Relaxed surfaces of Y3Sc2Ga3O12 (Ibca)

Miller indices refer to the conventional cell with roughly a = 12.5 Å, b = 12.5 Å, c = 12.5 Å. A slab's termination, or an adsorbate's site, needn't be the most stable one. Unless it was free, the lattice is the bulk crystal's, which may come from another functional.

A (312) slab (48 Ga, 192 O, 32 Sc and 48 Y atoms), relaxed in r2SCAN with the first 170 atoms held:
320
Lattice="10.8114 0 0 3.7367 26.7934 0 0 0 30.8401" pbc="T T F"
Y 10.299 7.006 11.854
Sc 12.124 10.367 11.874
O 9.986 16.363 11.867
Ga 6.734 20.44 11.867
Y 8.576 23.761 11.86
O 3.219 10.803 12.035
O 7.245 16.267 11.972
O 5.596 4.521 12.132
O 7.722 13.473 12.163
O 4.421 2.127 12.258
O 10.784 24.276 12.431
O 12.944 26.338 12.505
O 11.167 4.902 12.574
O 7.614 25.884 12.617
O 6.673 0.426 12.713
Sc 6.687 6.057 12.679
Ga 8.54 9.38 12.686
Y 3.16 19.457 12.693
Y 4.974 22.815 12.699
O 7.181 18.905 12.787
O 10.011 18.869 12.846
O 7.171 21.94 12.854
O 8.598 5.819 13.005
O 6.733 9.459 13.048
O 8.978 11.149 12.971
O 10.351 13.568 12.996
Ga 4.876 0.558 13.118
Ga 3.994 3.909 13.116
Sc 9.399 3.909 13.116
Ga 3.112 7.261 13.114
Ga 12.15 13.954 13.118
Sc 5.862 17.306 13.116
Ga 11.268 17.306 13.116
Ga 10.386 20.658 13.114
O 10.201 2 13.227
O 12.185 21.044 13.236
O 4.991 25.153 13.183
O 13.558 23.463 13.261
O 4.553 12.672 13.378
O 4.544 15.707 13.445
O 12.524 15.743 13.386
O 1.315 7.393 13.519
Y 6.75 11.797 13.533
Y 8.564 15.155 13.539
Ga 13.996 25.231 13.546
Sc 1.301 1.761 13.553
O 4.11 8.728 13.615
O 7.632 2.917 13.658
O 9.592 8.274 13.727
O 11.752 10.336 13.8
O 3.566 5.691 13.974
O 2.392 3.298 14.099
O 4.002 21.139 14.068
O 8.505 23.809 14.197
O 4.479 18.345 14.26
Y 8.5 0.813 14.378
Y 3.148 10.851 14.371
Ga 4.991 14.172 14.365
O 12.549 18.249 14.365
Sc 10.412 24.245 14.357
O 6.345 6.71 14.488
O 12.567 12.861 14.543
O 9.957 16.771 14.496
O 9.418 21.008 14.647
O 6.777 13.851 14.713
O 7.208 16.856 14.667
Y 1.353 5.377 14.772
Sc 5.85 8.701 14.794
Ga 11.256 8.701 14.794
Y 10.347 12.024 14.817
Y 8.627 18.774 14.772
Ga 7.719 22.097 14.794
Sc 13.124 22.097 14.794
Y 6.81 25.421 14.817
O 4.492 0.545 14.922
O 4.924 3.55 14.876
O 6.019 23.186 14.942
O 9.945 4.54 15.046
O 1.743 0.63 15.093
O 5.356 10.691 15.101
Ga 6.71 3.229 15.224
Y 8.553 6.55 15.218
Y 3.201 16.588 15.211
Sc 5.026 19.949 15.232
O 13.699 25.945 15.224
O 10.958 25.849 15.329
O 6.932 20.385 15.392
O 9.309 14.104 15.49
O 11.435 23.055 15.521
O 8.134 11.71 15.615
O 10.76 7.066 15.789
O 2.109 9.127 15.862
O 4.069 14.484 15.931
O 7.591 8.673 15.974
Sc 10.4 15.64 16.036
Ga 12.253 18.963 16.043
O 7.157 1.694 16.144
Y 3.136 2.246 16.05
Y 4.951 5.604 16.056
O 10.386 10.008 16.07
O 9.988 1.658 16.203
O 7.148 4.729 16.211
O 12.691 20.732 16.328
O 12.311 15.401 16.362
O 10.446 19.042 16.406
O 3.253 23.151 16.353
Ga 0.433 0.095 16.473
Sc 5.838 0.095 16.473
Ga 10.362 3.447 16.471
O 4.967 7.942 16.541
Ga 8.589 10.14 16.475
Sc 2.301 13.492 16.473
Ga 7.707 13.492 16.473
Ga 6.825 16.844 16.471
Ga 5.051 23.537 16.475
O 1.35 3.833 16.593
O 2.723 6.252 16.618
O 3.103 11.583 16.584
O 8.266 22.254 16.735
O 5.426 25.326 16.743
O 8.257 25.29 16.802
Ga 3.161 8.021 16.903
Sc 5.014 11.344 16.91
O 5.028 16.975 16.876
Y 10.463 21.38 16.89
Y 12.278 24.738 16.896
O 11.345 12.5 17.015
O 7.823 18.311 16.972
O 2.494 17.857 17.084
O 4.653 19.918 17.158
O 7.279 15.274 17.331
O 3.979 3.928 17.426
O 6.105 12.88 17.457
O 4.456 1.134 17.617
O 8.482 6.598 17.554
O 1.714 1.039 17.722
Sc 10.388 7.035 17.715
Y 12.213 10.396 17.735
Y 6.861 20.434 17.729
Ga 8.704 23.755 17.722
O 10.058 16.293 17.845
O 5.469 22.444 17.9
O 13.67 26.354 17.853
O 9.394 3.798 18.004
O 10.921 26.439 18.025
Y 8.604 1.563 18.129
Y 5.066 14.96 18.129
O 10.49 23.434 18.071
Sc 2.289 4.887 18.152
Ga 7.695 4.887 18.152
Y 6.786 8.21 18.175
O 8.637 13.132 18.233
Ga 4.158 18.283 18.152
Sc 9.563 18.283 18.152
Y 3.249 21.606 18.175
O 5.996 5.975 18.299
O 8.206 10.128 18.279
O 2.846 14.123 18.403
O 5.456 10.213 18.451
O 9.069 20.274 18.459
Sc 5.002 2.739 18.589
O 2.865 8.734 18.582
Ga 10.423 12.812 18.582
Y 12.266 16.133 18.575
Y 6.914 26.171 18.569
O 6.908 3.175 18.75
O 10.934 8.639 18.687
O 13.022 23.686 18.847
O 11.411 5.845 18.878
O 11.847 21.293 18.972
O 9.025 25.537 7.819
O 11.449 8.576 8.258
O 12.08 11.479 8.297
O 5.263 21.886 8.787
Y 10.274 24.142 8.824
Ga 2.856 10.858 8.895
Y 10.45 10.129 9.2
Sc 6.595 23.2 9.173
Ga 8.641 26.603 9.231
O 3.375 9.259 9.438
O 11.134 22.187 9.42
O 6.373 4.462 9.503
O 6.467 9.231 9.494
O 8.496 22.856 9.476
Sc 1.771 7.814 9.577
O 3.519 12.375 9.588
Y 12.189 13.341 9.63
O 11.941 16.248 9.591
O 5.153 1.591 9.673
O 8.594 11.498 9.699
O 8.417 16.156 9.661
O 6.856 26.594 9.765
Ga 8.067 4.76 9.927
O 8.682 6.434 9.876
O 10.328 19.079 9.894
Sc 9.563 20.998 9.898
Ga 4.049 21.202 9.943
Ga 6.997 10.881 10.025
O 10.171 13.932 10.049
Sc 12.136 18.398 9.962
Ga 7.523 7.855 10.115
Ga 10.187 15.764 10.107
O 12.11 24.701 10.121
O 0.867 2.859 10.17
O 0.911 6.107 10.189
O 13.436 20.086 10.228
Ga 13.887 24.649 10.189
O 4.078 26.064 10.211
Y 3.031 1.954 10.426
Y 4.668 5.498 10.417
O 7.796 20.096 10.412
O 8.083 0.818 10.492
O 9.581 25.449 10.485
Sc 6.99 14.871 10.729
O 3.426 22.933 10.659
O 11.179 11.632 10.768
O 11.478 8.814 10.894
O 5.021 14.427 10.856
Y 10.168 1.27 10.982
O 8.73 3.512 11.034
Ga 1.2 4.478 10.952
O 8.858 8.788 10.972
O 6.308 23.834 10.976
O 6.123 7.131 11.097
Y 8.569 18.025 11.11
Y 6.614 2.3 11.207
O 3.082 4.202 11.199
O 5.755 11.404 11.207
O 3.453 7.26 11.251
Y 4.726 9.228 11.379
Sc 9.439 12.599 11.437
Ga 4.199 12.756 11.39
Y 12.041 22.613 11.445
Sc 5.903 25.847 11.387
Ga 11.254 26.014 11.436
O 2.384 13.726 11.575
Y 3.281 16.005 11.629
O 4.939 20.811 11.552
O 4.467 17.753 11.652
O 9.904 21.779 11.74
O 1.669 0.963 11.834
O 12.537 17.904 11.774
O 5.855 18.789 19.027
O 3.722 16.701 19.22
O 7.731 24.074 19.233
Y 7.036 11.9 19.333
O 11.355 18.102 19.25
O 3.214 19.615 19.316
Ga 1.408 1.747 19.356
O 2.918 11.215 19.449
O 10.892 11.268 19.439
O 10.898 14.323 19.422
Sc 14.108 25.206 19.494
O 2.115 3.42 19.586
Y 8.716 15.296 19.575
Ga 11.291 23.105 19.725
O 5.235 25.024 19.686
O 10.473 1.902 19.821
Ga 4.063 9.506 19.757
Ga 3.23 13.007 19.81
Ga 10.592 26.379 19.85
O 3.2 5.911 19.881
Ga 5.045 6.311 19.926
O 5.328 8.104 19.949
O 6.404 15.769 19.886
O 8.48 17.578 19.946
O 8.202 8.115 20.044
Sc 9.534 9.699 19.962
O 5.075 13.245 19.973
Ga 12.208 19.646 20.05
Sc 5.95 22.995 19.954
O 8.292 5.091 20.08
O 8.757 26.513 20.115
Ga 6.622 17.603 20.219
O 6.903 21.067 20.16
O 4.22 22.041 20.262
O 2.449 0.658 20.429
O 7.838 1.067 20.408
Y 1.399 7.713 20.383
Sc 9.007 20.785 20.39
Y 10.548 4.225 20.534
O 4.902 2.465 20.598
O 10.935 24.786 20.636
Ga 8.897 6.684 20.736
Y 4.904 20.054 20.728
O 9.764 22.532 20.756
O 12.437 15.968 20.931
Y 7.092 3.385 20.983
O 8.277 11.005 20.969
O 7.649 13.619 21.043
O 10.473 19.703 21.143
O 5.503 5.039 21.201
O 2.864 9.254 21.195
Sc 3.466 16.942 21.247
Y 3.443 4.108 21.316
O 10.915 9.292 21.325
Y 12.245 11.027 21.276
O 2.173 13.179 21.264
Ga 11.447 14.349 21.264
Sc 5.771 14.546 21.325
Y 8.602 24.454 21.269
O 13.996 25.994 21.257
Ga 4.089 0.924 21.434
O 10.51 6.347 21.367
Y 10.882 17.555 21.405
Sc 9.661 1.124 21.515
O 9.906 15.538 21.518
O 5.402 18.053 21.538
O 12.958 18.563 21.534
O 6.524 23.814 21.724
O 9.069 3.063 21.83
Y 5.43 25.741 21.854
Sc 8.791 12.455 22.088
O 10.648 12.727 22.083
O 1.309 3.982 22.163
O 4.359 15.422 22.156
O 7.571 26.201 22.428
O 3.402 2.286 22.695
O 0.537 0.956 22.842
Ga 1.603 2.339 22.83

A (121) slab (36 Ga, 144 O, 24 Sc and 36 Y atoms), relaxed in r2SCAN with the first 120 atoms held:
240
Lattice="10.8114 0 0 0.2806 17.7195 0 0 0 31.1381" pbc="T T F"
O 0.766 1.614 11.867
O 6.265 6.794 11.931
Ga 2.552 2.047 12.059
Ga 8.072 6.476 12.121
Sc 5.382 8.691 12.09
Ga 10.788 8.691 12.09
Ga 2.693 10.906 12.059
Ga 8.212 15.336 12.121
Sc 5.522 17.551 12.09
Ga 10.928 17.551 12.09
O 4.499 10.588 12.25
O 9.998 15.769 12.313
O 9.046 0.959 12.355
O 3.642 7.565 12.442
Y 9.79 3.144 12.727
Y 4.446 5.332 12.708
Sc 9.92 11.991 12.734
Ga 4.56 14.224 12.727
O 9.124 7.816 12.836
O 3.474 0.662 12.857
O 2.761 14.232 13.132
O 2.999 3.409 13.219
O 5.83 3.477 13.234
O 8.014 11.978 13.198
O 0.298 4.984 13.278
O 8.368 5.114 13.335
O 10.292 10.156 13.321
O 4.977 15.924 13.306
O 5.528 12.884 13.55
O 10.943 13.474 13.488
O 0.847 7.901 13.738
O 2.255 11.203 13.826
O 6.043 0.548 13.864
O 7.774 14.881 13.858
Sc 7.955 0.933 13.985
Ga 2.644 7.56 13.992
Y 8.085 9.781 13.992
Y 2.757 16.452 14.011
O 5.877 9.038 14.074
O 0.544 17.308 14.053
Y 4.342 2.018 14.62
O 8.397 2.755 14.564
Sc 1.681 4.233 14.629
Ga 7.087 4.233 14.629
O 3.027 5.847 14.558
Y 9.831 6.448 14.638
Y 4.483 10.878 14.62
Sc 1.821 13.093 14.629
Ga 7.227 13.093 14.629
Y 9.971 15.308 14.638
O 0.335 2.619 14.699
O 5.776 5.711 14.693
O 3.098 8.877 15.204
Y 0.885 9.734 15.246
O 8.577 17.148 15.183
Ga 0.718 0.907 15.265
Sc 6.219 7.533 15.272
Y 6.369 16.405 15.265
O 8.13 7.919 15.394
O 6.68 11.304 15.399
O 1.388 14.983 15.431
O 2.515 0.565 15.519
O 8.926 13.302 15.707
O 3.511 12.712 15.769
O 5.805 3.352 15.922
O 4.161 16.029 15.936
O 3.063 3.482 15.979
O 8.343 4.989 16.023
O 0.362 5.057 16.038
O 9.477 10.261 15.951
O 0.881 11.954 16.126
O 6.44 14.207 16.059
O 5.049 0.65 16.421
O 10.699 7.804 16.4
Y 9.727 3.135 16.55
Y 4.383 5.323 16.531
Ga 9.894 11.961 16.531
Sc 4.534 14.195 16.524
O 10.531 0.902 16.815
O 5.127 7.507 16.902
O 4.456 10.417 16.944
O 9.954 15.598 17.007
Ga 6.101 1.99 17.136
Ga 6.242 10.85 17.136
Ga 0.809 6.42 17.198
Ga 3.526 8.635 17.167
Sc 8.931 8.635 17.167
Ga 0.95 15.279 17.198
Ga 3.666 17.495 17.167
Sc 9.072 17.495 17.167
O 7.908 1.672 17.327
O 2.596 6.853 17.39
O 1.924 9.762 17.431
O 7.331 16.368 17.519
Sc 2.517 3.075 17.81
Ga 7.968 5.308 17.803
Y 2.668 11.947 17.803
Y 8.135 14.135 17.784
O 7.163 9.466 17.934
O 2.002 16.62 17.913
O 6.17 5.316 18.208
O 0.611 3.062 18.275
O 6.689 12.213 18.296
O 9.52 12.281 18.311
O 2.89 1.241 18.397
O 8.386 7.008 18.383
O 3.988 13.788 18.354
O 1.246 13.918 18.412
O 8.937 3.968 18.626
O 3.541 4.558 18.565
O 4.536 16.705 18.814
O 5.663 2.287 18.903
O 0.372 5.965 18.935
O 9.733 9.351 18.94
Y 0.682 0.865 19.069
Y 6.166 7.536 19.088
O 3.953 8.392 19.13
Sc 0.833 9.737 19.062
Ga 6.333 16.363 19.069
O 9.286 0.122 19.151
Sc 6.352 3.122 7.633
Ga 0.962 5.415 8.063
O 9.972 5.403 8.092
O 4.541 3.255 8.173
O 6.534 1.378 8.422
O 7.171 4.654 8.436
O 1.22 7.157 8.369
O 7.516 14.331 8.427
O 1.89 3.991 8.48
Sc 4.381 10.056 8.75
Ga 9.91 16.357 8.74
O 9.448 2.32 8.829
O 2.513 9.814 8.76
O 2.265 0.463 8.885
O 4.144 6.178 8.896
O 7.701 8.259 9.023
Y 4.359 1.291 9.218
Y 9.79 7.348 9.2
O 4.653 11.89 9.224
Sc 8.96 4.159 9.425
Y 0.732 2.015 9.537
Ga 3.598 4.4 9.464
Sc 8.769 13.327 9.49
Y 6.222 6.389 9.559
O 2.541 14.6 9.566
O 10.307 14.702 9.585
O 7.765 11.486 9.688
Y 0.797 10.78 9.777
Y 6.281 15.257 9.77
Ga 3.56 13.151 9.918
Y 2.752 7.566 10.008
O 4.828 8.652 10.026
Sc 2.68 16.569 9.967
Y 8.146 1.029 10.067
Ga 8.046 9.722 10.081
O 4.663 16.861 10.193
O 10.549 17.679 10.157
O 9.925 9.439 10.262
O 3.02 2.617 10.386
O 8.537 6.02 10.419
O 10.656 3.924 10.69
O 5.268 4.516 10.689
O 10.361 12.333 10.828
O 0.446 7.229 10.937
O 2.236 12.24 10.865
O 5.757 1.468 11.016
O 8.027 3.113 11.049
O 2.76 5.437 10.977
O 4.96 13.837 10.969
O 7.659 13.914 11.083
O 7.282 16.653 11.207
Y 0.834 14.331 11.341
O 1.592 9.591 11.388
Ga 6.251 3.18 11.475
Sc 0.881 5.375 11.469
Y 6.419 11.962 11.504
O 7.162 9.772 11.739
O 1.753 16.429 11.74
O 1.21 11.553 19.63
Y 7.981 2.002 19.698
Sc 5.279 4.227 19.715
Ga 10.641 4.158 19.665
Y 7.963 10.89 19.718
O 3.951 11.429 19.736
Ga 10.78 13.125 19.729
O 6.647 14.656 19.66
Y 2.64 6.392 19.759
Sc 5.351 12.956 19.762
O 9.401 14.55 19.787
Y 2.593 15.193 19.796
O 6.83 17.713 20.182
Y 4.316 0.866 20.276
Y 9.862 7.341 20.342
O 1.24 8.242 20.267
Ga 4.333 9.713 20.384
O 10.1 2.409 20.529
O 4.91 6.133 20.508
O 6.184 9.375 20.514
Sc 9.873 16.379 20.45
O 0.998 16.811 20.552
O 1.549 4.473 20.703
O 6.968 3.77 20.911
O 2.14 1.429 20.995
O 9.803 5.262 20.974
O 6.768 12.31 21.012
O 1.243 13.796 21.016
O 7.725 6.994 21.149
O 9.51 12.202 21.097
O 4.288 3.038 21.17
O 4.041 13.812 21.262
Y 2.419 11.966 21.447
Y 7.891 14.093 21.449
Ga 2.487 3.169 21.665
O 3.444 16.532 21.658
O 8.575 9.612 21.781
O 3.231 9.864 21.814
O 8.655 16.261 21.942
Sc 8.066 5.067 21.958
Ga 7.039 8.511 21.978
O 7.88 1.464 22.115
Ga 9.943 10.745 22.079
Ga 4.683 15.315 22.064
Ga 7.191 17.441 22.056
Sc 1.467 0.01 22.163
O 2.889 6.827 22.179
Sc 1.688 8.474 22.222
O 5.344 0.7 22.421
Ga 9.65 2.129 22.388
Ga 4.715 6.566 22.353
O 10.891 7.301 22.485
O 0.804 10.504 22.532
O 6.351 15.507 22.53
Y 5.95 2.789 22.669
Y 0.493 5.108 22.705
O 10.742 0.795 22.941
O 5.729 7.915 23.036
O 9.418 3.844 23.076
O 5.261 4.917 23.193
O 1.932 3.626 23.287
O 6.696 4.775 23.556

A (201) slab (48 Ga, 192 O, 32 Sc and 48 Y atoms), relaxed in r2SCAN with the first 124 atoms held:
320
Lattice="12.3889 0 0 0 27.8576 0 0 0 26.8864" pbc="T T F"
Y 3.097 1.311 11.389
Ga 9.292 1.269 11.368
Ga 3.097 15.198 11.368
Y 9.292 15.24 11.389
O 5.483 0.914 11.466
O 6.906 14.843 11.466
O 4.339 3.32 11.618
O 9.99 12.964 11.587
O 8.05 17.249 11.618
O 2.399 26.893 11.587
O 3.489 11.018 11.938
O 2.399 13.577 11.899
O 8.9 24.947 11.938
O 9.99 27.505 11.899
Ga 0 2.655 12.074
Ga 6.194 2.655 12.074
Y 0 6.135 12.078
Sc 6.194 6.127 12.094
Y 1.56 9.619 12.074
Ga 4.684 9.619 12.074
Y 7.754 9.619 12.074
Ga 10.878 9.619 12.074
Y 0 13.104 12.07
Sc 6.194 13.112 12.054
Ga 0 16.584 12.074
Ga 6.194 16.584 12.074
Y 0 20.064 12.078
Sc 6.194 20.056 12.094
Ga 1.511 23.548 12.074
Y 4.635 23.548 12.074
Ga 7.705 23.548 12.074
Y 10.829 23.548 12.074
Y 0 27.032 12.07
Sc 6.194 27.04 12.054
O 2.399 5.662 12.249
O 3.489 8.221 12.21
O 9.99 19.591 12.249
O 8.9 22.149 12.21
O 8.05 1.99 12.53
O 4.339 15.918 12.53
O 9.99 6.275 12.561
O 2.399 20.203 12.561
O 6.906 4.396 12.682
O 5.483 18.325 12.682
Ga 3.097 4.041 12.78
Y 9.292 3.999 12.759
Y 3.097 17.928 12.759
Ga 9.292 17.97 12.78
O 1.856 2.677 12.88
O 12.055 8.471 12.918
O 7.386 11.813 12.898
O 10.533 16.606 12.88
O 0.334 22.4 12.918
O 5.003 25.742 12.898
O 11.678 4.17 13.126
O 0.711 18.099 13.126
O 9.684 10.331 13.286
O 2.705 24.26 13.286
O 1.191 11.575 13.365
O 11.198 25.504 13.365
O 12.055 1.227 13.467
O 5.86 9.611 13.499
Sc 3.097 12.383 13.483
Sc 9.292 12.383 13.483
O 0.334 15.156 13.467
O 6.528 23.54 13.499
Sc 3.097 26.312 13.483
Sc 9.292 26.312 13.483
O 5.003 13.192 13.601
O 7.386 27.121 13.601
O 3.489 0.507 13.68
O 8.9 14.436 13.68
O 5.483 6.668 13.84
O 6.906 20.597 13.84
O 5.86 2.367 14.048
O 6.528 16.295 14.048
O 8.05 8.161 14.086
O 11.198 12.954 14.068
O 4.339 22.09 14.086
O 1.191 26.882 14.068
Y 3.097 6.839 14.207
Ga 9.292 6.797 14.186
Ga 3.097 20.726 14.186
Y 9.292 20.767 14.207
O 0.711 6.442 14.284
O 11.678 20.371 14.284
O 3.796 4.564 14.405
O 1.856 8.848 14.436
O 8.593 18.492 14.405
O 10.533 22.777 14.436
O 8.593 5.176 14.717
O 3.796 19.105 14.717
O 9.684 2.617 14.756
O 2.705 16.546 14.756
Y 1.56 1.219 14.892
Ga 4.684 1.219 14.892
Y 7.754 1.219 14.892
Ga 10.878 1.219 14.892
Sc 0 4.711 14.872
Y 6.194 4.703 14.888
Ga 0 8.183 14.892
Ga 6.194 8.183 14.892
Sc 0 11.655 14.911
Y 6.194 11.663 14.896
Ga 1.511 15.147 14.892
Y 4.635 15.147 14.892
Ga 7.705 15.147 14.892
Y 10.829 15.147 14.892
Sc 0 18.64 14.872
Y 6.194 18.632 14.888
Ga 0 22.112 14.892
Ga 6.194 22.112 14.892
Sc 0 25.584 14.911
Y 6.194 25.592 14.896
O 2.705 13.749 15.028
O 9.684 27.677 15.028
O 3.796 11.19 15.067
O 8.593 25.119 15.067
O 10.533 7.518 15.348
O 1.856 21.446 15.348
O 8.593 11.802 15.379
O 3.796 25.731 15.379
O 11.678 9.924 15.5
O 0.711 23.853 15.5
O 2.677 13.483 7.715
O 9.711 27.412 7.715
Sc 9.644 1.405 8.07
O 8.977 3.333 8.142
Sc 2.745 15.334 8.07
O 3.412 17.262 8.142
O 6.985 9.585 8.248
O 5.404 23.514 8.248
O 0.152 5.132 8.288
O 12.237 19.061 8.288
O 6.351 5.266 8.532
O 6.037 19.194 8.532
O 11.482 1.949 8.596
O 0.907 15.878 8.596
O 11.665 9.101 8.655
O 4.377 11.05 8.654
O 0.724 23.03 8.655
O 8.012 24.979 8.654
O 8.597 7.438 8.828
Y 9.228 9.508 8.769
O 3.791 21.367 8.828
Y 3.16 23.437 8.769
Ga 3.303 9.651 8.885
O 10.49 11.558 8.86
Ga 9.086 23.58 8.885
O 1.899 25.487 8.86
Sc 0.028 7.213 8.996
O 3.934 8.036 9.022
Sc 12.361 21.142 8.996
O 8.455 21.964 9.022
Ga 7.658 4.133 9.139
Y 6.365 7.556 9.131
Ga 4.731 18.061 9.139
Y 6.023 21.485 9.131
Sc 0.379 0.633 9.17
O 2.762 5.462 9.232
Sc 12.01 14.561 9.17
O 9.627 19.391 9.232
Ga 1.461 4.175 9.266
Ga 10.928 18.104 9.266
O 3.929 0.078 9.427
Y 6.062 0.68 9.395
O 2.596 2.703 9.382
Y 10.848 4.118 9.401
Ga 12.189 10.828 9.375
Ga 6.181 10.856 9.362
O 8.46 14.006 9.427
Y 6.327 14.609 9.395
O 9.793 16.631 9.382
Y 1.541 18.047 9.401
Ga 0.199 24.757 9.375
Ga 6.208 24.785 9.362
Y 4.547 4.25 9.498
O 1.776 10.435 9.515
Y 7.842 18.179 9.498
O 10.613 24.364 9.515
Y 2.93 12.554 9.6
Y 9.458 26.483 9.6
O 8.535 0.818 9.732
O 0.477 12.848 9.719
O 3.854 14.746 9.732
O 11.912 26.777 9.719
O 6.411 2.85 9.901
O 5.978 16.779 9.901
Ga 9.255 12.421 9.951
Ga 3.134 26.35 9.951
O 8.062 11.028 10.146
O 5.752 12.646 10.137
O 4.327 24.957 10.146
O 6.637 26.575 10.137
O 11.143 6.339 10.152
O 1.246 20.268 10.152
O 8.817 4.774 10.478
O 3.572 18.703 10.478
O 4.955 6.081 10.634
Sc 9.233 6.833 10.637
Sc 3.078 6.885 10.609
O 1.143 7.635 10.597
O 7.434 20.009 10.634
Sc 3.156 20.762 10.637
Sc 9.31 20.814 10.609
O 11.245 21.564 10.597
O 5.865 9.579 10.704
O 6.524 23.507 10.704
O 0.323 4.064 10.762
O 12.066 17.993 10.762
O 9.656 8.908 10.919
O 2.733 22.837 10.919
O 0.703 1.115 11.004
O 11.686 15.044 11.004
O 7.348 7.448 11.246
O 5.041 21.377 11.246
O 10.516 2.639 11.298
O 12.081 10.76 11.275
O 1.872 16.567 11.298
O 0.308 24.689 11.275
O 4.311 8.192 15.628
Y 9.18 9.552 15.557
O 8.078 22.121 15.628
Y 3.209 23.48 15.557
O 5.891 0.061 15.669
O 1.19 3.42 15.739
Ga 3.077 9.563 15.669
O 6.498 13.989 15.669
O 11.199 17.349 15.739
Ga 9.312 23.492 15.669
O 6.852 9.745 16.015
O 5.537 23.674 16.015
O 3.476 1.923 16.056
O 8.913 15.851 16.056
O 6.578 6.763 16.2
O 5.811 20.691 16.2
O 12.051 1.262 16.273
O 0.338 15.191 16.273
O 7.41 3.263 16.362
Sc 3.113 3.947 16.356
Sc 9.352 4.024 16.365
O 11.244 4.819 16.392
O 4.979 17.192 16.362
Sc 9.276 17.876 16.356
Sc 3.037 17.953 16.365
O 1.145 18.748 16.392
O 2.791 6.091 16.648
O 9.598 20.02 16.648
O 5.003 4.439 16.79
O 0.414 7.855 16.809
O 0.418 12.18 16.811
O 10.479 13.745 16.809
O 7.386 18.368 16.79
O 11.975 21.784 16.809
O 11.971 26.109 16.811
O 1.909 27.674 16.809
Y 3.12 12.331 16.967
Ga 9.24 12.386 17.011
Ga 3.149 26.314 17.011
Y 9.269 26.26 16.967
O 2.282 10.229 17.191
O 10.107 24.157 17.191
O 8.08 0.539 17.254
O 5.426 12.072 17.35
O 4.309 14.467 17.254
O 6.963 26.001 17.35
Ga 1.3 6.435 17.516
O 10.041 10.795 17.539
Ga 11.089 20.364 17.516
O 2.348 24.724 17.539
Y 4.799 6.811 17.563
Y 10.794 6.797 17.623
O 8.787 8.114 17.609
Y 0.035 9.988 17.609
Ga 6.29 13.897 17.579
Ga 12.365 13.872 17.598
Y 1.594 20.726 17.623
Y 7.59 20.74 17.563
O 3.602 22.043 17.609
Y 12.354 23.916 17.609
Ga 0.024 27.801 17.598
Ga 6.099 27.826 17.579
Ga 7.675 6.582 17.709
Ga 4.714 20.511 17.709
Y 0.182 3.231 17.835
O 9.077 5.45 17.76
Y 12.207 17.16 17.835
O 3.312 19.379 17.76
Ga 9.565 1.223 18.046
O 10.198 2.841 17.963
Sc 6.278 3.578 17.956
Sc 6.192 10.164 17.994
O 8.049 13.303 18.046
Ga 2.824 15.152 18.046
O 2.191 16.77 17.963
Sc 6.111 17.507 17.956
Sc 6.197 24.093 17.994
O 4.34 27.231 18.046
O 2.433 3.386 18.149
O 9.956 17.314 18.149
Y 3.076 1.302 18.214
Y 9.313 15.231 18.214
O 5.581 1.7 18.308
O 1.843 13.687 18.324
O 6.808 15.629 18.308
O 10.546 27.615 18.324
O 5.108 8.654 18.431
O 7.281 22.583 18.431
O 0.215 5.532 18.549
O 12.174 19.46 18.549
O 0.808 1.218 18.714
O 6.414 5.628 18.678
O 11.581 15.147 18.714
O 5.975 19.557 18.678
O 11.201 8.692 18.896
Sc 9.327 9.53 18.915
O 1.188 22.621 18.896
Sc 3.062 23.459 18.915
O 7.622 10.279 19.276
O 4.767 24.208 19.276
